Relaxed structures from a DFT study of a free-standing (100) film of 8 cation layers cut from anatase (I41/amd) TiO2; 2×1 cell, with 2 NH3 taken up on each face per 72 Å² cell

They can include metastable forms, forms that only their symmetry keeps from distorting, and reference structures, such as a clean host or a free molecule. Many lattices were held, and may come from another functional. Learned potentials proposed many of the starting structures, and made any amorphous part.

A film (12 H, 4 N, 64 O and 32 Ti atoms), relaxed in r2SCAN+rVV10:
112
Lattice="7.5494 0 0 0 9.5298 0 0 0 32.7" pbc="T T F"
H 1.889 1.847 6.983
H 1.891 3.481 7.169
H 5.723 3.476 7.302
H 0.494 2.628 7.423
N 1.515 2.612 7.533
O 5.967 2.615 7.655
H 6.722 7.224 9.149
H 0.83 7.228 9.165
O 3.763 2.046 9.49
Ti 5.673 2.513 9.512
O 1.869 0.381 9.57
O 5.681 0.385 9.582
N 7.546 7.642 9.574
Ti 1.921 2.495 9.742
O 1.87 4.326 9.701
O 5.651 4.352 9.675
O 3.773 7.757 9.738
O 0.009 2.049 9.8
Ti 3.781 0.031 9.928
Ti 7.542 0.132 9.995
Ti 5.636 4.734 11.455
Ti 1.899 4.785 11.484
O 1.873 6.797 11.546
O 5.665 6.812 11.543
Ti 3.775 7.204 11.532
O 1.974 2.762 11.602
O 5.589 2.78 11.576
O 3.77 5.235 11.561
O 7.54 5.194 11.6
Ti 7.528 7.117 11.713
O 0.007 9.196 11.699
O 3.764 9.285 11.678
Ti 5.653 2.432 13.432
O 0 2.024 13.473
Ti 1.892 2.417 13.505
O 1.878 4.387 13.467
O 5.66 4.391 13.466
O 3.774 7.619 13.503
O 7.542 7.596 13.545
Ti 3.779 0.045 13.649
O 1.883 0.437 13.583
O 5.663 0.437 13.555
O 3.773 2.026 13.556
Ti 7.543 0.053 13.66
Ti 1.883 4.808 15.304
Ti 5.66 4.767 15.301
O 1.865 2.817 15.387
O 5.679 2.817 15.39
O 3.773 5.199 15.353
O 7.544 5.203 15.377
O 1.886 6.78 15.396
O 5.657 6.784 15.418
Ti 3.781 7.174 15.384
Ti 7.538 7.171 15.484
O 3.784 9.167 15.455
O 7.534 9.172 15.464
O 1.887 4.408 17.243
O 5.656 4.404 17.246
O 1.884 0.439 17.33
O 5.658 0.436 17.349
O 3.771 2.019 17.286
O 7.546 2.018 17.31
Ti 1.881 2.403 17.257
Ti 5.661 2.416 17.28
O 0.019 7.582 17.328
O 3.753 7.582 17.305
Ti 3.773 0.028 17.393
Ti 7.543 0.021 17.414
Ti 1.881 4.832 19.049
Ti 5.663 4.799 19.054
O 0 5.202 19.145
O 3.772 5.205 19.126
O 5.661 6.795 19.15
O 1.886 2.832 19.162
O 5.655 2.859 19.199
O 1.887 6.79 19.233
Ti 3.785 7.185 19.176
O 3.766 9.154 19.231
O 7.546 9.156 19.244
Ti 7.535 7.196 19.294
Ti 1.868 2.352 21.001
O 1.889 4.432 21.005
O 5.658 4.526 21.026
O 1.879 0.431 21.107
O 5.657 0.473 21.138
O 3.861 7.532 21.098
O 7.476 7.545 21.136
Ti 3.789 0.016 21.218
O 0.004 2.048 21.161
O 3.76 2.036 21.158
Ti 5.659 2.444 21.159
Ti 7.522 9.508 21.255
Ti 1.881 4.903 22.709
Ti 5.671 4.795 22.776
O 1.896 6.818 22.908
O 5.659 2.993 22.961
Ti 3.811 7.261 22.955
O 3.761 9.094 23.001
O 7.535 9.121 23.033
N 1.886 2.881 23.131
O 3.757 5.149 23.127
O 0.021 5.153 23.128
O 5.652 6.813 23.215
Ti 0.009 7.28 23.202
H 2.721 2.47 23.542
H 1.064 2.465 23.561
O 0.303 7.388 25.056
N 3.416 7.379 25.168
H 2.396 7.396 25.285
H 0.065 8.252 25.407
H 3.795 8.248 25.529
H 3.793 6.615 25.717

A film (12 H, 4 N, 64 O and 32 Ti atoms), relaxed in r2SCAN+rVV10:
112
Lattice="7.5494 0 0 0 9.5298 0 0 0 32.7" pbc="T T F"
H 1.902 1.858 7.024
H 1.908 3.491 7.208
H 5.729 3.497 7.332
H 0.508 2.643 7.456
N 1.528 2.625 7.572
O 5.967 2.633 7.682
H 0.834 7.234 9.184
H 6.726 7.232 9.17
O 3.768 2.056 9.527
Ti 5.677 2.523 9.537
O 1.873 0.39 9.595
O 5.685 0.394 9.597
N 0.001 7.649 9.595
O 1.872 4.334 9.744
O 5.657 4.362 9.709
O 3.774 7.765 9.75
O 0.012 2.058 9.83
Ti 1.924 2.507 9.786
Ti 3.786 0.043 9.946
Ti 7.547 0.14 10.017
Ti 5.639 4.748 11.489
Ti 1.902 4.782 11.534
Ti 3.775 7.208 11.537
O 1.975 2.768 11.643
O 5.593 2.784 11.602
O 3.773 5.239 11.597
O 7.544 5.199 11.642
O 1.876 6.803 11.563
O 5.668 6.816 11.557
Ti 7.535 7.122 11.731
O 0.009 9.202 11.721
O 3.771 9.287 11.695
Ti 5.658 2.431 13.442
O 0.003 2.027 13.507
O 1.881 4.387 13.518
O 5.662 4.389 13.499
O 3.771 7.617 13.511
O 1.886 0.437 13.603
O 5.667 0.437 13.573
O 3.776 2.026 13.586
Ti 1.891 2.431 13.567
O 0 7.597 13.564
Ti 0 0.056 13.683
Ti 3.777 0.059 13.664
Ti 5.663 4.778 15.334
O 1.873 2.811 15.437
O 5.681 2.806 15.409
Ti 1.884 4.781 15.383
O 3.774 5.191 15.397
O 7.548 5.195 15.421
O 1.887 6.775 15.424
O 5.66 6.773 15.412
Ti 3.774 7.163 15.362
Ti 7.547 7.165 15.497
O 3.78 9.16 15.467
O 7.547 9.165 15.486
O 0.002 2.003 17.339
O 3.774 2.005 17.319
Ti 5.672 2.392 17.25
O 1.88 4.387 17.311
O 5.669 4.386 17.28
O 3.775 7.565 17.294
O 7.548 7.568 17.345
Ti 0.005 0.007 17.436
Ti 3.77 0.035 17.402
O 1.887 0.422 17.367
O 5.664 0.423 17.353
Ti 1.881 2.416 17.366
Ti 5.671 4.796 19.09
Ti 3.764 7.138 19.101
O 1.888 2.813 19.239
O 5.664 2.803 19.197
Ti 1.882 4.763 19.178
O 0 5.168 19.218
O 3.775 5.17 19.155
O 1.885 6.761 19.193
O 5.665 6.757 19.187
O 3.77 9.118 19.238
Ti 0.008 7.169 19.303
O 0.004 9.132 19.268
Ti 5.683 2.328 21.02
O 5.64 4.409 21.049
O 3.766 7.47 21.048
O 5.667 0.402 21.118
O 1.915 4.439 21.109
Ti 3.754 0.002 21.21
O 1.882 0.413 21.17
O 3.786 1.982 21.189
O 7.538 2.012 21.206
Ti 1.881 2.42 21.236
O 0.009 7.513 21.151
Ti 0.015 9.467 21.275
Ti 5.692 4.86 22.765
Ti 3.753 7.188 22.801
O 1.897 2.886 23.022
Ti 1.905 4.723 22.957
O 3.787 8.993 22.992
O 7.524 5.108 23.114
O 1.917 6.772 23.091
O 5.638 6.785 23.089
O 7.528 9.068 23.07
N 5.653 2.846 23.176
O 3.808 5.112 23.166
Ti 0.02 7.247 23.22
H 4.809 2.435 23.567
H 6.464 2.394 23.592
O 0.054 7.178 25.096
N 1.754 4.757 25.208
H 1.247 3.94 25.529
H 1.22 5.596 25.459
H 0.03 8.03 25.54
H 2.652 4.774 25.676

A film (12 H, 4 N, 64 O and 32 Ti atoms), relaxed in r2SCAN+rVV10:
112
Lattice="7.5494 0 0 0 9.5298 0 0 0 32.7" pbc="T T F"
H 7.531 0.497 6.993
H 7.531 8.395 7.192
H 3.704 8.402 7.314
H 1.379 9.25 7.433
N 0.359 9.266 7.548
O 3.463 9.266 7.662
H 1.051 4.667 9.141
H 2.709 4.669 9.12
O 5.668 0.321 9.502
Ti 3.761 9.377 9.518
O 0.014 1.987 9.564
O 3.75 1.983 9.571
N 1.886 4.257 9.554
O 5.664 4.141 9.717
O 3.788 7.545 9.695
O 0.012 7.572 9.731
O 1.874 0.316 9.807
Ti 7.51 9.395 9.76
Ti 5.649 2.333 9.92
Ti 1.887 2.23 9.982
Ti 5.665 4.703 11.501
O 0.012 5.113 11.523
O 3.77 5.096 11.515
Ti 7.531 7.133 11.529
Ti 3.802 7.177 11.483
O 1.895 6.717 11.622
O 5.664 6.673 11.588
O 3.843 9.131 11.583
O 7.458 9.151 11.618
O 5.666 2.628 11.668
O 1.876 2.713 11.684
Ti 1.908 4.802 11.67
Ti 3.783 9.476 13.437
O 1.883 0.361 13.484
O 3.769 1.952 13.545
O 1.891 4.327 13.512
O 5.665 4.304 13.477
O 0.005 7.539 13.499
O 3.78 7.534 13.488
Ti 7.538 9.474 13.54
O 5.659 0.363 13.564
O 0 1.954 13.574
Ti 1.884 2.312 13.626
Ti 5.657 2.331 13.64
Ti 5.662 4.772 15.321
O 1.893 2.769 15.434
O 5.652 2.773 15.441
Ti 1.898 4.797 15.378
O 0.001 5.165 15.37
O 3.78 5.162 15.369
O 1.893 6.744 15.395
O 5.664 6.747 15.393
Ti 3.783 7.183 15.354
Ti 7.547 7.16 15.405
O 0.008 9.125 15.414
O 3.76 9.126 15.399
O 1.883 0.403 17.303
O 5.662 0.4 17.306
O 3.775 1.983 17.328
O 7.545 1.985 17.329
Ti 1.878 2.35 17.319
O 1.883 4.379 17.263
O 5.674 4.374 17.257
O 0.016 7.552 17.298
O 3.768 7.553 17.284
Ti 3.778 9.518 17.292
Ti 7.543 9.494 17.345
Ti 5.663 2.376 17.377
Ti 1.892 4.836 19.071
Ti 5.668 4.817 19.058
O 3.776 5.194 19.125
O 5.666 6.785 19.134
O 1.885 2.821 19.185
O 5.66 2.844 19.221
O 0.007 5.196 19.153
O 1.893 6.787 19.215
Ti 3.787 7.203 19.159
O 3.77 9.138 19.198
O 7.546 9.144 19.209
Ti 7.543 7.201 19.261
Ti 1.868 2.346 21.027
O 1.899 4.436 21.013
O 5.66 4.521 21.03
O 1.88 0.431 21.075
O 5.661 0.475 21.11
O 3.868 7.527 21.08
O 7.482 7.547 21.115
Ti 3.794 0.015 21.169
O 3.763 2.036 21.174
O 0.005 2.053 21.183
Ti 5.66 2.446 21.197
Ti 7.522 9.502 21.215
Ti 1.888 4.919 22.715
Ti 5.676 4.816 22.778
O 1.901 6.833 22.891
Ti 3.815 7.284 22.939
O 5.661 3.008 22.981
O 3.763 9.107 22.967
O 7.537 9.133 23.003
N 1.89 2.892 23.143
O 0.025 5.166 23.127
O 3.762 5.162 23.134
O 5.657 6.828 23.197
Ti 0.014 7.301 23.181
H 1.067 2.48 23.577
H 2.725 2.483 23.556
O 0.312 7.412 25.036
N 3.417 7.415 25.151
H 2.397 7.429 25.266
H 0.071 8.276 25.386
H 3.793 8.287 25.505
H 3.795 6.656 25.707
